Relaxed structures: Fm-3m ScS(100) on I4/mcm CuAl2(211)

8 cells of ScS(100) on 3 of CuAl2(211), with [03-1] along [11-3]; the film is strained by +2.8% and −1.0% in the plane and +0.0% along its normal. The learned potential PET-MAD placed the film on the substrate, for up to three pairs of terminations. DFT then relaxed up to 6 Å on each side of the interface, with the rest of the substrate held and the rest of the film rigid, and the same atoms of each slab alone.

The interface (60 Al, 30 Cu, 40 S and 40 Sc atoms), relaxed in r2SCAN+rVV10:
170
Lattice="3.5381 7.5546 0 -11.0601 7.5546 0 0 0 38.4" pbc="T T F"
Cu -7.81 7.14 7.651
Cu -2.944 7.14 7.651
Cu 1.922 7.14 7.651
Al -4.053 3.017 8.023
Al 0.813 3.017 8.023
Al -5.381 10.572 8.023
Al -10.278 7.662 8.104
Al -5.412 7.662 8.104
Al -0.546 7.662 8.104
Al -6.763 5.007 8.211
Al -1.897 5.007 8.211
Al -8.091 12.562 8.211
Al -1.644 1.858 8.427
Al -7.838 9.413 8.427
Al -2.972 9.413 8.427
Cu -4.327 5.418 8.653
Cu 0.539 5.418 8.653
Cu -5.655 12.973 8.653
Cu -0.672 3.693 9.923
Cu -6.866 11.248 9.923
Cu -2 11.248 9.923
Al -8.019 7.131 10.145
Al -3.153 7.131 10.145
Al 1.713 7.131 10.145
Al 0.544 1.485 10.446
Al -5.65 9.04 10.446
Al -0.784 9.04 10.446
Al -3.124 4.081 10.565
Al 1.742 4.081 10.565
Al -4.452 11.636 10.565
Al -5.64 6.038 10.818
Al -0.774 6.038 10.818
Al -6.968 13.593 10.818
Cu -1.878 1.936 11.05
Cu -8.072 9.49 11.05
Cu -3.206 9.49 11.05
Cu -9.275 7.77 12.236
Cu -4.409 7.77 12.236
Cu 0.457 7.77 12.236
Al -0.657 3.683 12.451
Al -6.851 11.238 12.451
Al -1.985 11.238 12.451
Al -8.037 5.612 12.743
Al -3.171 5.612 12.743
Al 1.695 5.612 12.743
Al -0.664 0.647 12.849
Al -6.858 8.201 12.849
Al -1.992 8.201 12.849
Al -3.156 2.572 13.18
Al -9.339 10.143 13.184
Al -4.483 10.119 13.176
Cu -5.615 6.029 13.389
Cu -0.733 6.047 13.388
Cu -6.954 13.609 13.379
Cu -1.929 4.327 14.566
Cu -8.109 11.898 14.582
Cu -3.249 11.86 14.579
Al -4.411 7.749 14.779
Al -9.26 7.811 14.788
Al 0.525 7.791 14.785
Al -6.852 9.671 15.037
Al -0.657 2.156 15.078
Al -1.995 9.697 15.067
Al -5.678 12.25 15.112
Al 0.524 4.745 15.162
Al -4.37 4.809 15.238
Al -1.976 6.735 15.46
Al -6.9 6.615 15.558
Al 2.884 6.692 15.575
Cu -3.151 2.589 15.708
Cu -4.423 10.061 15.708
Cu -9.264 10.152 15.72
Cu -5.602 8.223 17.017
Cu -0.748 8.419 16.978
Cu -10.491 8.453 17.003
Al -1.951 4.386 17.061
Al -3.357 11.822 17.161
Al -8.218 11.961 17.235
Al -8.01 8.696 17.337
Al -5.859 13.745 17.307
Al -1.841 1.348 17.447
Al 0.472 6.229 17.422
Al -3.209 8.747 17.432
Al -5.872 10.614 17.571
Al 0.396 3.266 17.737
Al -4.464 6.066 17.697
Al -4.414 3.271 17.771
Cu -2.002 6.647 17.974
Cu -7.03 6.489 18.146
Cu 2.802 6.705 18.182
Sc -9.576 8.287 19.754
Sc -2.328 4.613 19.932
Sc -5.959 8.51 19.857
Sc -6.011 12.18 19.876
Sc -5.861 4.606 20.059
Sc 1.434 4.624 20.161
Sc 1.336 8.332 20.321
Sc -2.307 8.357 20.306
S -0.394 2.689 20.4
S -7.715 6.513 20.429
S -0.477 6.459 20.352
S -0.49 10.224 20.362
S -7.84 10.264 20.398
S -4.144 10.297 20.413
S -4.148 6.544 20.467
S -7.814 14.06 20.457
Sc -0.384 2.703 22.93
S -5.893 4.588 22.894
S -2.248 4.591 22.866
S 1.403 4.603 22.903
Sc -0.457 6.487 22.924
S -9.596 8.378 22.903
S -5.95 8.383 22.892
S -2.298 8.373 22.934
S 1.339 8.379 22.933
Sc -4.146 10.247 22.943
Sc -7.807 10.271 22.947
Sc -0.503 10.256 22.939
S -6.005 12.162 22.884
Sc -7.73 6.493 22.976
Sc -4.099 6.486 22.974
Sc -7.881 14.059 22.99
S -0.391 2.711 25.538
Sc -5.894 4.599 25.538
Sc -2.244 4.599 25.538
Sc 1.405 4.599 25.538
S -7.746 6.488 25.538
S -4.097 6.488 25.538
S -0.447 6.488 25.538
Sc -9.599 8.377 25.538
Sc -5.949 8.377 25.538
Sc -2.3 8.377 25.538
Sc 1.35 8.377 25.538
S -7.802 10.265 25.538
S -4.152 10.265 25.538
S -0.503 10.265 25.538
Sc -6.005 12.154 25.538
S -7.858 14.043 25.538
S -5.894 4.596 28.076
S -2.244 4.596 28.076
S 1.405 4.596 28.076
S -9.599 8.373 28.076
S -5.949 8.373 28.076
S -2.3 8.373 28.076
S 1.35 8.373 28.076
S -6.005 12.15 28.076
Sc -0.389 2.708 28.151
Sc -7.744 6.486 28.151
Sc -4.094 6.486 28.151
Sc -0.445 6.486 28.151
Sc -7.8 10.263 28.151
Sc -4.15 10.263 28.151
Sc -0.501 10.263 28.151
Sc -7.855 14.04 28.151
Sc -5.892 4.595 30.534
Sc -2.243 4.595 30.534
Sc 1.407 4.595 30.534
Sc -9.598 8.373 30.534
Sc -5.948 8.373 30.534
Sc -2.299 8.373 30.534
Sc 1.351 8.373 30.534
Sc -6.004 12.15 30.534
S -0.39 2.707 30.829
S -7.745 6.484 30.829
S -4.095 6.484 30.829
S -0.446 6.484 30.829
S -7.801 10.261 30.829
S -4.151 10.261 30.829
S -0.502 10.261 30.829
S -7.856 14.039 30.829

The strained slab of Fm-3m ScS(100) alone (40 S and 40 Sc atoms), relaxed in r2SCAN+rVV10:
80
Lattice="3.5381 7.5546 0 -11.0601 7.5546 0 0 0 24" pbc="T T F"
S -0.378 2.715 6.665
S -7.733 6.492 6.665
S -4.083 6.492 6.665
S -0.434 6.492 6.665
S -7.788 10.269 6.665
S -4.139 10.269 6.665
S -0.489 10.269 6.665
S -7.844 14.046 6.665
Sc -5.88 4.603 6.993
Sc -2.231 4.603 6.993
Sc 1.419 4.603 6.993
Sc -9.586 8.38 6.993
Sc -5.936 8.38 6.993
Sc -2.287 8.38 6.993
Sc 1.363 8.38 6.993
Sc -5.992 12.158 6.993
Sc -0.378 2.715 9.334
Sc -7.733 6.493 9.334
Sc -4.083 6.493 9.334
Sc -0.434 6.493 9.334
Sc -7.789 10.27 9.334
Sc -4.139 10.27 9.334
Sc -0.49 10.27 9.334
Sc -7.845 14.047 9.334
S -5.88 4.604 9.456
S -2.231 4.604 9.456
S 1.419 4.604 9.456
S -9.586 8.381 9.456
S -5.936 8.381 9.456
S -2.287 8.381 9.456
S 1.363 8.381 9.456
S -5.992 12.159 9.456
S -0.379 2.719 12.004
Sc -5.881 4.607 12.004
Sc -2.232 4.607 12.004
Sc 1.418 4.607 12.004
S -7.734 6.496 12.004
S -4.084 6.496 12.004
S -0.435 6.496 12.004
Sc -9.586 8.385 12.004
Sc -5.937 8.385 12.004
Sc -2.287 8.385 12.004
Sc 1.362 8.385 12.004
S -7.789 10.273 12.004
S -4.14 10.273 12.004
S -0.49 10.273 12.004
Sc -5.992 12.162 12.004
S -7.845 14.051 12.004
S -5.881 4.604 14.542
S -2.232 4.604 14.542
S 1.418 4.604 14.542
S -9.586 8.381 14.542
S -5.937 8.381 14.542
S -2.287 8.381 14.542
S 1.362 8.381 14.542
S -5.992 12.159 14.542
Sc -0.377 2.716 14.617
Sc -7.731 6.494 14.617
Sc -4.082 6.494 14.617
Sc -0.432 6.494 14.617
Sc -7.787 10.271 14.617
Sc -4.138 10.271 14.617
Sc -0.488 10.271 14.617
Sc -7.843 14.048 14.617
Sc -5.88 4.604 17
Sc -2.23 4.604 17
Sc 1.419 4.604 17
Sc -9.585 8.381 17
Sc -5.936 8.381 17
Sc -2.286 8.381 17
Sc 1.364 8.381 17
Sc -5.991 12.158 17
S -0.378 2.715 17.295
S -7.732 6.492 17.295
S -4.083 6.492 17.295
S -0.433 6.492 17.295
S -7.788 10.27 17.295
S -4.138 10.27 17.295
S -0.489 10.27 17.295
S -7.844 14.047 17.295
